Relaxed crystal structures

Sc4Ta2C5 (C2/m), relaxed in r2SCAN:
{"group": "C2/m", "cell": {"a": 5.654, "b": 9.809, "c": 5.658, "beta": 111.52}, "sites": [["Sc", "8j", 0.2474, 0.1791, 0.248], ["Ta", "4i", 0.2237, 0, 0.7769], ["C", "2a", 0, 0, 0], ["C", "4g", 0, 0.346, 0], ["C", "4h", 0, 0.155, 0.5]]}

Sc2TaC3 (P-3m1), relaxed in r2SCAN:
{"group": "P-3m1", "cell": {"a": 3.216, "c": 8.063}, "sites": [["Ta", "1a", 0, 0, 0], ["C", "2d", "1/3", "2/3", 0.1518], ["Sc", "2d", "1/3", "2/3", 0.6687], ["C", "1b", 0, 0, 0.5]]}

Sc4Ta3C7 (R-3m), relaxed in r2SCAN:
{"group": "R-3m", "cell": {"a": 3.2, "c": 56.056}, "sites": [["C", "3a", 0, 0, 0], ["Ta", "6c", 0, 0, 0.0721], ["C", "6c", 0, 0, 0.1446], ["Sc", "6c", 0, 0, 0.2139], ["C", "6c", 0, 0, 0.283], ["Sc", "6c", 0, 0, 0.3578], ["C", "6c", 0, 0, 0.4277], ["Ta", "3b", 0, 0, 0.5]]}

Sc4Ta3C7 (R-3m), relaxed in PBEsol:
{"group": "R-3m", "cell": {"a": 3.175, "c": 55.588}, "sites": [["C", "3a", 0, 0, 0], ["Ta", "6c", 0, 0, 0.0721], ["C", "6c", 0, 0, 0.1444], ["Sc", "6c", 0, 0, 0.2139], ["C", "6c", 0, 0, 0.2834], ["Sc", "6c", 0, 0, 0.3579], ["C", "6c", 0, 0, 0.4278], ["Ta", "3b", 0, 0, 0.5]]}

Y4Ta3C7 (R-3m), relaxed in r2SCAN:
{"group": "R-3m", "cell": {"a": 3.326, "c": 59.447}, "sites": [["C", "3a", 0, 0, 0], ["Ta", "6c", 0, 0, 0.073], ["C", "6c", 0, 0, 0.1465], ["Y", "6c", 0, 0, 0.2135], ["C", "6c", 0, 0, 0.2803], ["Y", "6c", 0, 0, 0.3592], ["C", "6c", 0, 0, 0.4267], ["Ta", "3b", 0, 0, 0.5]]}

Y6Ta5C11 (R-3m), relaxed in r2SCAN:
{"group": "R-3m", "cell": {"a": 3.315, "c": 93.026}, "sites": [["C", "3a", 0, 0, 0], ["Ta", "6c", 0, 0, 0.0467], ["C", "6c", 0, 0, 0.0938], ["Y", "6c", 0, 0, 0.1367], ["C", "6c", 0, 0, 0.1796], ["Ta", "6c", 0, 0, 0.2266], ["C", "6c", 0, 0, 0.2735], ["Y", "6c", 0, 0, 0.3167], ["C", "6c", 0, 0, 0.3673], ["Y", "6c", 0, 0, 0.41], ["C", "6c", 0, 0, 0.4531], ["Ta", "3b", 0, 0, 0.5]]}

Tm6Ta5C11 (R-3m), relaxed in r2SCAN:
{"group": "R-3m", "cell": {"a": 3.28, "c": 91.503}, "sites": [["C", "3a", 0, 0, 0], ["Ta", "6c", 0, 0, 0.0465], ["C", "6c", 0, 0, 0.0934], ["Tm", "6c", 0, 0, 0.1366], ["C", "6c", 0, 0, 0.18], ["Ta", "6c", 0, 0, 0.2267], ["C", "6c", 0, 0, 0.2734], ["Tm", "6c", 0, 0, 0.317], ["C", "6c", 0, 0, 0.3667], ["Tm", "6c", 0, 0, 0.4099], ["C", "6c", 0, 0, 0.4533], ["Ta", "3b", 0, 0, 0.5]]}

Hf4Ta2C5 (C2/m), relaxed in r2SCAN:
{"group": "C2/m", "cell": {"a": 5.64, "b": 9.654, "c": 5.619, "beta": 110.57}, "sites": [["Hf", "8j", 0.2452, 0.1745, 0.2501], ["Ta", "4i", 0.2323, 0, 0.7706], ["C", "2a", 0, 0, 0], ["C", "4g", 0, 0.3369, 0], ["C", "4h", 0, 0.1611, 0.5]]}

TmTaC2 (Pnma), relaxed in r2SCAN:
{"group": "Pnma", "cell": {"a": 5.684, "b": 3.437, "c": 10.982}, "sites": [["Tm", "4c", 0.0858, 0.25, 0.1398], ["Ta", "4c", 0.4023, 0.25, 0.8931], ["C", "4c", 0.1473, 0.25, 0.7528], ["C", "4c", 0.7271, 0.25, 0.015]]}

Tm6Ta5C11 (C2/m), relaxed in r2SCAN:
{"group": "C2/m", "cell": {"a": 11.181, "b": 3.285, "c": 15.453, "beta": 89.85}, "sites": [["Ta", "4i", 0.0883, 0, 0.1366], ["Ta", "4i", 0.4559, 0, 0.6816], ["Ta", "2c", 0, 0, 0.5], ["Tm", "4i", 0.2717, 0, 0.4098], ["Tm", "4i", 0.638, 0, 0.9522], ["Tm", "4i", 0.8161, 0, 0.2299], ["C", "2a", 0, 0, 0], ["C", "4i", 0.1652, 0, 0.2734], ["C", "4i", 0.3779, 0, 0.5465], ["C", "4i", 0.5349, 0, 0.8136], ["C", "4i", 0.7098, 0, 0.0973], ["C", "4i", 0.9215, 0, 0.3667]]}

Tm6Ta5C11 (P2/m), relaxed in r2SCAN:
{"group": "P2/m", "cell": {"a": 5.676, "b": 3.286, "c": 30.902, "beta": 95.88}, "sites": [["C", "2m", 0.8893, 0, 0.0068], ["Tm", "2m", 0.5917, 0, 0.0561], ["Tm", "2n", 0.0866, 0.5, 0.0571], ["C", "2m", 0.2825, 0, 0.1036], ["C", "2n", 0.7759, 0.5, 0.1015], ["Ta", "2m", -0.0289, 0, 0.1445], ["Ta", "2n", 0.4691, 0.5, 0.1439], ["C", "2m", 0.6583, 0, 0.1823], ["C", "2n", 0.1549, 0.5, 0.1821], ["Tm", "2m", 0.3519, 0, 0.233], ["Tm", "2n", 0.8514, 0.5, 0.2328], ["C", "2m", 0.0457, 0, 0.282], ["C", "2n", 0.545, 0.5, 0.2818], ["Ta", "2m", 0.7346, 0, 0.3218], ["Ta", "2n", 0.2343, 0.5, 0.3216], ["C", "2m", 0.423, 0, 0.3612], ["C", "2n", 0.9225, 0.5, 0.3611], ["Tm", "2m", 0.1172, 0, 0.4108], ["Tm", "2n", 0.6171, 0.5, 0.4108], ["C", "2m", 0.8113, 0, 0.4605], ["C", "2n", 0.3113, 0.5, 0.4604], ["Ta", "1g", 0.5, 0, 0.5], ["Ta", "1f", 0, 0.5, 0.5]]}

Sc4Ta3C7 (P2/m), no spin, relaxed in r2SCAN:
{"group": "P2/m", "cell": {"a": 5.538, "b": 3.21, "c": 18.996, "beta": 87.99}, "sites": [["C", "2m", 0.8822, 0, 0.0113], ["Sc", "2m", 0.5583, 0, 0.0865], ["Sc", "2n", 0.0455, 0.5, 0.0869], ["C", "2m", 0.2119, 0, 0.1559], ["C", "2n", 0.7067, 0.5, 0.1544], ["Ta", "2m", 0.8685, 0, 0.2242], ["Ta", "2n", 0.3675, 0.5, 0.2228], ["C", "2m", 0.527, 0, 0.2864], ["C", "2n", 0.0246, 0.5, 0.2861], ["Sc", "2m", 0.1841, 0, 0.3618], ["Sc", "2n", 0.6833, 0.5, 0.3617], ["C", "2m", 0.8414, 0, 0.4349], ["C", "2n", 0.3412, 0.5, 0.4347], ["Ta", "1g", 0.5, 0, 0.5], ["Ta", "1f", 0, 0.5, 0.5]]}

Sc4Ta2C5 (Cm), relaxed in r2SCAN:
{"group": "Cm", "cell": {"a": 5.62, "b": 9.734, "c": 5.639, "beta": 108.83}, "sites": [["Ta", "4b", 0.2275, 0.1801, 0.2275], ["Sc", "4b", 0.7627, 0.1713, 0.7418], ["Sc", "2a", 0.2467, 0, 0.7502], ["Sc", "2a", 0.76, 0, 0.2321], ["C", "2a", 0.0257, 0, 0.0077], ["C", "4b", 0.0028, 0.328, 0.005], ["C", "4b", 0.0029, 0.1742, 0.4747]]}

Sc4Ta2C5 (P2/m), relaxed in r2SCAN:
{"group": "P2/m", "cell": {"a": 5.563, "b": 3.215, "c": 8.057, "beta": 89.53}, "sites": [["C", "1a", 0, 0, 0], ["Sc", "2m", 0.6821, 0, 0.1822], ["Sc", "2n", 0.1591, 0.5, 0.1722], ["C", "2m", 0.3367, 0, 0.3427], ["C", "2n", 0.8341, 0.5, 0.3457], ["Ta", "1c", 0, 0, 0.5], ["Ta", "1h", 0.5, 0.5, 0.5]]}
